Relaxed point defects in Cd3BeTe4 (P-43m)

Each is one defect in a periodic cell, named by the atoms that it adds and removes. Nearby atoms may have rearranged, and its site needn't be the most stable one. Unless it was free, the lattice is the bulk crystal's, which may come from another functional.

Sb in place of one Te atom (Be6Cd18SbTe23, charge +3, atomic moments summing to 1 μB), relaxed in r2SCAN+rVV10:
48
Lattice="-6.2935 -6.2935 6.2935 -6.2935 6.2935 6.2935 -6.2935 0 -12.5871" pbc="T T T"
Te -7.717 1.425 -7.864
Cd -9.236 -2.874 -6.415
Be -6.239 0.142 -6.403
Cd -9.452 3.045 -6.333
Te -7.647 -1.172 -4.918
Te -11.168 1.394 -4.892
Te -4.809 1.448 -4.897
Sb -10.276 -4.135 -3.989
Cd -6.174 -2.917 -3.329
Cd -12.608 3.043 -3.182
Cd -3.178 -0.012 -3.144
Cd -9.453 0.069 -3.145
Cd -6.294 3.05 -3.139
Cd -12.703 -2.874 -2.936
Te -8.31 -4.351 -2.035
Te -4.843 -1.459 -1.402
Te -14.122 1.443 -1.41
Te -7.717 1.397 -1.417
Te -11.24 4.753 -1.396
Te -11.2 -1.187 -1.331
Be -6.307 -0.043 -0.001
Cd -9.447 3.044 0.004
Cd -9.59 -2.936 0.112
Be -12.681 0.138 0.072
Te -13.984 -1.54 1.357
Te -4.892 1.382 1.428
Te -7.786 4.797 1.449
Te -7.689 -1.474 1.463
Te -11.171 1.427 1.513
Cd -6.292 -3.229 3.14
Cd -3.203 -0.047 3.109
Cd -6.312 3.066 3.139
Cd -15.669 -0.549 3.22
Cd -9.413 -0.033 3.16
Te -11.13 -1.518 4.826
Te -4.834 4.798 4.826
Te -7.729 -4.896 4.865
Te -4.908 -1.487 4.857
Te -7.722 1.383 4.858
Be -6.681 5.831 5.909
Cd -9.446 3.058 6.241
Cd -9.459 -3.238 6.329
Be -6.303 -0.023 6.286
Be -12.237 -0.466 6.653
Te -7.733 -1.477 7.688
Te -11.171 1.388 7.7
Te -7.77 4.777 7.744
Cd -9.441 -0.022 9.413

Sb in place of one Te atom (Be6Cd18SbTe23, charge +2, atomic moments summing to 0.5 μB), relaxed in r2SCAN+rVV10:
48
Lattice="-6.2935 -6.2935 6.2935 -6.2935 6.2935 6.2935 -6.2935 0 -12.5871" pbc="T T T"
Te -7.745 1.404 -7.789
Te -11.186 -1.526 -7.635
Cd -9.35 -3.24 -6.326
Be -12.54 0 -6.253
Be -6.289 0.016 -6.324
Cd -9.354 3.149 -6.236
Sb -11.078 -5.327 -5.324
Te -7.714 -1.46 -4.919
Te -11.112 1.458 -4.877
Te -4.9 1.452 -4.894
Cd -9.349 0.04 -3.212
Cd -3.282 -0.03 -3.178
Cd -12.51 3.204 -3.196
Cd -15.649 0.064 -3.149
Cd -12.812 -2.822 -2.818
Te -13.869 1.444 -1.473
Te -11.122 4.942 -1.502
Te -4.913 -1.458 -1.431
Te -10.986 -1.368 -1.395
Te -7.705 1.453 -1.435
Te -17.365 -1.082 -1.075
Cd -9.42 3.194 -0.055
Cd -9.388 -3.198 0.038
Be -6.319 -0.019 0.002
Be -0.517 -0.013 0.036
Be -12.454 0.05 0.007
Te -13.871 -1.436 1.408
Te -4.856 1.399 1.438
Te -11.079 1.499 1.446
Te -7.753 4.916 1.448
Te -1.626 -1.533 1.508
Te -7.721 -1.445 1.461
Cd -6.563 2.951 2.947
Cd -15.612 -0.027 3.084
Cd -12.59 3.151 3.122
Cd -6.315 -3.166 3.165
Cd -12.522 -3.146 3.2
Cd -3.263 -0.056 3.216
Cd -9.399 0.023 3.156
Te -7.903 -4.826 4.79
Te -14.003 1.434 4.84
Te -11.138 -1.381 4.865
Te -7.713 1.454 4.945
Cd -9.522 -3.13 6.292
Be -12.58 0.002 6.291
Cd -9.572 3.088 6.295
Te -7.725 -1.473 7.706
Te -11.187 1.384 7.787

Sb in place of one Te atom (Be12Cd36SbTe47, charge -1), relaxed in r2SCAN+rVV10:
96
Lattice="6.2935 12.5871 6.2935 6.2935 6.2935 -12.5871 -6.2935 12.5871 -6.2935" pbc="T T T"
Cd 3.064 18.978 -15.814
Cd 0.008 15.756 -15.728
Te 1.441 17.452 -14.017
Cd 3.177 9.444 -12.584
Cd 3.131 15.728 -12.603
Be -0.011 18.86 -12.59
Cd 3.143 22.024 -12.63
Be 6.293 31.449 -12.584
Te 1.422 14.013 -11.169
Te 4.851 17.44 -11.157
Te 1.429 20.316 -11.17
Te 4.846 23.735 -11.159
Te 4.857 11.165 -11.143
Te -1.446 17.44 -11.145
Cd 6.377 9.364 -9.519
Cd 3.139 12.589 -9.456
Cd 3.14 18.891 -9.451
Cd 3.174 6.314 -9.436
Cd -3.141 12.606 -9.417
Cd -0.009 15.717 -9.449
Cd 6.285 15.725 -9.448
Cd 6.293 22.03 -9.445
Cd 3.147 25.185 -9.443
Te 4.869 7.733 -7.714
Te 1.441 11.147 -7.739
Te 7.697 11.148 -7.739
Te -1.415 14.025 -7.725
Te 4.856 14.012 -7.724
Te 1.436 17.444 -7.746
Te 7.723 17.439 -7.741
Te 4.867 20.307 -7.731
Te 1.434 23.738 -7.737
Te 7.733 23.733 -7.734
Te 4.865 26.604 -7.73
Cd 3.141 9.423 -6.307
Cd -3.138 9.462 -6.289
Be -0.004 12.566 -6.304
Be 6.289 12.57 -6.293
Cd 3.139 15.725 -6.3
Cd 9.431 15.717 -6.297
Be -0.001 18.862 -6.298
Be 6.297 18.868 -6.294
Cd 3.149 22.024 -6.299
Be 6.29 25.157 -6.299
Cd -3.226 15.653 -6.22
Te 1.419 7.721 -4.874
Te -1.431 11.158 -4.852
Te 4.842 11.151 -4.858
Sb -4.907 13.984 -4.909
Te 1.416 14.023 -4.865
Te 7.71 14.014 -4.86
Te -1.447 17.438 -4.893
Te 4.851 17.444 -4.86
Te 11.128 17.424 -4.865
Te 1.433 20.306 -4.879
Te 7.731 20.312 -4.87
Te 4.846 23.74 -4.86
Cd -3.149 6.306 -3.151
Cd 3.13 6.297 -3.155
Cd -0.014 9.436 -3.163
Cd 6.289 9.433 -3.156
Cd 3.136 12.597 -3.154
Cd -0.044 15.731 -3.153
Cd -3.153 18.851 -3.156
Cd 0.001 22.012 -3.156
Cd 6.294 22.024 -3.151
Cd 0.004 3.152 -3.121
Cd 6.291 15.733 -3.144
Cd 3.144 18.891 -3.148
Te 1.427 17.441 -1.45
Te 1.431 23.719 -1.46
Te 1.442 4.872 -1.438
Te -1.435 7.731 -1.438
Te 4.865 7.719 -1.44
Te 1.431 11.148 -1.444
Te -1.441 13.988 -1.442
Te 4.859 14.014 -1.43
Te 7.731 17.449 -1.448
Te -1.44 20.295 -1.443
Te 4.86 20.31 -1.432
Be -0.011 6.281 -0.01
Cd 3.14 9.431 -0.011
Be -0.009 12.578 -0.008
Be 6.293 12.575 0.004
Cd 3.142 15.735 -0.005
Cd 9.437 15.73 -0.002
Be 0 18.871 -0.001
Be 6.29 18.865 -0.005
Te 1.427 7.72 1.427
Te 4.847 11.144 1.428
Te 1.419 14.021 1.417
Te 7.719 14.019 1.436
Te 4.854 17.439 1.435
Te 1.429 20.32 1.426
Cd 3.137 12.609 3.136
Te 4.849 14.008 4.846

Sb in place of one Te atom (Be12Cd36SbTe47, charge +1, atomic moments summing to 1.2 μB), relaxed in r2SCAN+rVV10:
96
Lattice="6.2935 12.5871 6.2935 6.2935 6.2935 -12.5871 -6.2935 12.5871 -6.2935" pbc="T T T"
Sb 1.36 20.254 -17.514
Cd 3.146 12.599 -15.73
Te 1.438 17.479 -14.056
Be 0.004 12.593 -12.578
Be 6.303 12.572 -12.576
Cd 3.155 15.755 -12.601
Be 0.011 18.881 -12.582
Be 6.303 18.871 -12.575
Cd 3.163 22.038 -12.562
Be 6.3 25.171 -12.576
Te -1.434 17.445 -11.152
Te 4.852 17.454 -11.151
Te 1.434 20.318 -11.154
Te 4.885 11.116 -11.14
Te 1.443 14.03 -11.148
Te 4.866 23.753 -11.134
Te 7.729 26.615 -11.149
Cd 9.399 18.87 -9.478
Cd 6.285 28.33 -9.453
Cd -0.003 9.441 -9.44
Cd 6.359 9.433 -9.407
Cd 3.158 12.592 -9.429
Cd 9.442 12.612 -9.433
Cd 0.005 15.749 -9.429
Cd 6.284 15.731 -9.444
Cd 3.151 18.899 -9.435
Cd 0.006 22.027 -9.432
Cd 6.299 22.034 -9.427
Cd 3.15 25.193 -9.431
Te 11.102 20.31 -7.775
Te 4.87 7.718 -7.734
Te 1.434 11.152 -7.726
Te 7.747 11.165 -7.708
Te -1.443 14.011 -7.714
Te 4.868 14.014 -7.721
Te 1.444 17.447 -7.726
Te 7.713 17.445 -7.734
Te 4.868 20.315 -7.72
Te 1.441 23.742 -7.729
Te 7.732 23.755 -7.718
Te 4.872 26.621 -7.719
Be 12.511 18.861 -6.364
Be 0.004 6.298 -6.283
Cd 3.156 9.455 -6.287
Be 0.003 12.586 -6.282
Be 6.288 12.584 -6.278
Cd 3.153 15.734 -6.288
Cd 9.41 15.715 -6.312
Be 0.012 18.877 -6.295
Be 6.289 18.874 -6.288
Cd 3.158 22.035 -6.296
Cd 9.434 22.025 -6.299
Cd -3.114 15.724 -6.222
Te -1.469 11.183 -4.856
Te 1.432 14.024 -4.859
Te 4.857 17.448 -4.851
Te 11.124 17.439 -4.876
Te 1.444 20.313 -4.869
Te 7.72 20.32 -4.864
Te 1.438 7.732 -4.847
Te 4.86 11.151 -4.847
Te 7.716 14.02 -4.848
Te -1.417 17.459 -4.834
Te 4.861 23.753 -4.85
Cd 9.43 18.887 -3.158
Cd -0.02 22.007 -3.175
Cd 3.13 25.18 -3.153
Cd 3.157 6.295 -3.132
Cd -0.013 9.461 -3.137
Cd 3.15 12.605 -3.141
Cd -3.144 12.722 -3.147
Cd 0.027 15.745 -3.129
Cd 6.289 15.742 -3.134
Cd 3.154 18.899 -3.141
Te 1.412 23.735 -1.458
Te 1.445 4.819 -1.403
Te -1.424 7.719 -1.423
Te 4.866 7.72 -1.426
Te 1.434 11.161 -1.44
Te -1.408 14.033 -1.408
Te 4.866 14.021 -1.424
Te 1.451 17.461 -1.424
Te 7.731 17.461 -1.431
Te -1.423 20.316 -1.422
Te 4.866 20.326 -1.418
Cd 3.142 9.437 -0.01
Be 6.295 12.579 -0.001
Cd 3.159 15.74 0.007
Cd 9.435 15.735 -0.002
Cd 3.13 22.036 -0.008
Te 1.431 7.728 1.433
Te 4.851 11.151 1.423
Te 1.418 14.038 1.419
Te 7.72 14.026 1.428
Te 4.866 17.459 1.446
Cd 6.286 15.728 3.146

Sb in place of one Te atom (Be12Cd36SbTe47, atomic moments summing to 0.6 μB), relaxed in r2SCAN+rVV10:
96
Lattice="6.2935 12.5871 6.2935 6.2935 6.2935 -12.5871 -6.2935 12.5871 -6.2935" pbc="T T T"
Sb 1.373 20.212 -17.465
Cd 0.016 15.752 -15.723
Te 1.477 17.463 -14.043
Te 4.869 26.585 -14.01
Cd 3.173 9.43 -12.593
Be 6.294 12.563 -12.573
Cd 3.144 15.737 -12.606
Be 0.02 18.865 -12.604
Cd 3.16 22.016 -12.606
Be 6.305 25.153 -12.573
Te 4.836 11.18 -11.15
Te -1.434 17.439 -11.157
Te 1.442 20.304 -11.163
Te 1.411 14.036 -11.147
Te 4.863 17.424 -11.15
Te 4.852 23.73 -11.149
Cd 6.378 9.467 -9.551
Cd 3.165 6.309 -9.437
Cd 3.134 12.628 -9.432
Cd 9.431 12.581 -9.415
Cd -0.035 15.725 -9.409
Cd 6.294 15.709 -9.443
Cd 3.156 18.882 -9.448
Cd 0.01 22 -9.436
Cd 6.298 22.025 -9.435
Cd 3.154 25.189 -9.435
Te 4.92 7.74 -7.765
Te 1.457 11.133 -7.733
Te 7.714 11.142 -7.718
Te -1.47 13.989 -7.669
Te 4.872 14.009 -7.71
Te 1.447 17.423 -7.73
Te 7.727 17.428 -7.74
Te 4.874 20.295 -7.727
Te 1.443 23.728 -7.733
Te 7.741 23.738 -7.726
Te 4.876 26.606 -7.726
Be 0.018 6.263 -6.28
Cd -3.133 9.446 -6.284
Cd 3.169 9.409 -6.291
Be 0.021 12.537 -6.284
Be 6.295 12.559 -6.278
Cd 3.155 15.716 -6.274
Cd 9.428 15.705 -6.305
Be 0.026 18.852 -6.293
Be 6.304 18.853 -6.292
Cd 3.166 22.024 -6.301
Be 6.302 25.161 -6.293
Cd 3.149 28.305 -6.294
Cd -3.136 15.735 -6.178
Te 1.429 14.007 -4.854
Te 7.716 14.008 -4.854
Te 4.859 17.441 -4.851
Te 11.13 17.418 -4.864
Te 1.452 20.297 -4.875
Te 7.737 20.303 -4.873
Te 1.468 7.679 -4.843
Te -1.381 11.105 -4.846
Te 4.857 11.134 -4.84
Te -1.403 17.452 -4.818
Te 4.868 23.739 -4.85
Cd -3.118 12.663 -3.251
Cd -0.014 21.982 -3.171
Cd 3.134 25.168 -3.151
Cd 0.002 3.128 -3.123
Cd -3.146 6.31 -3.146
Cd 3.164 6.254 -3.11
Cd 0.034 9.403 -3.128
Cd 3.151 12.596 -3.133
Cd 0.015 15.712 -3.105
Cd 6.292 15.729 -3.137
Cd 3.164 18.899 -3.132
Cd 6.302 22.006 -3.149
Te 1.432 23.691 -1.469
Te 1.447 4.812 -1.388
Te -1.422 7.714 -1.421
Te 4.876 7.697 -1.419
Te 1.451 11.136 -1.426
Te -1.423 13.984 -1.423
Te 4.872 14.009 -1.417
Te 1.458 17.444 -1.425
Te 7.749 17.44 -1.437
Te 4.884 20.304 -1.411
Cd 3.154 9.415 0.002
Be 0.007 12.558 0.005
Be 6.299 12.557 0.006
Cd 3.163 15.727 0.017
Be -0.014 25.117 -0.038
Te 1.44 7.705 1.435
Te 4.855 11.136 1.433
Te 1.418 14.017 1.419
Te 7.721 14.012 1.433
Te 1.435 20.318 1.434
Te 4.872 17.438 1.457
Cd 3.125 12.589 3.125
Te 4.845 13.988 4.841
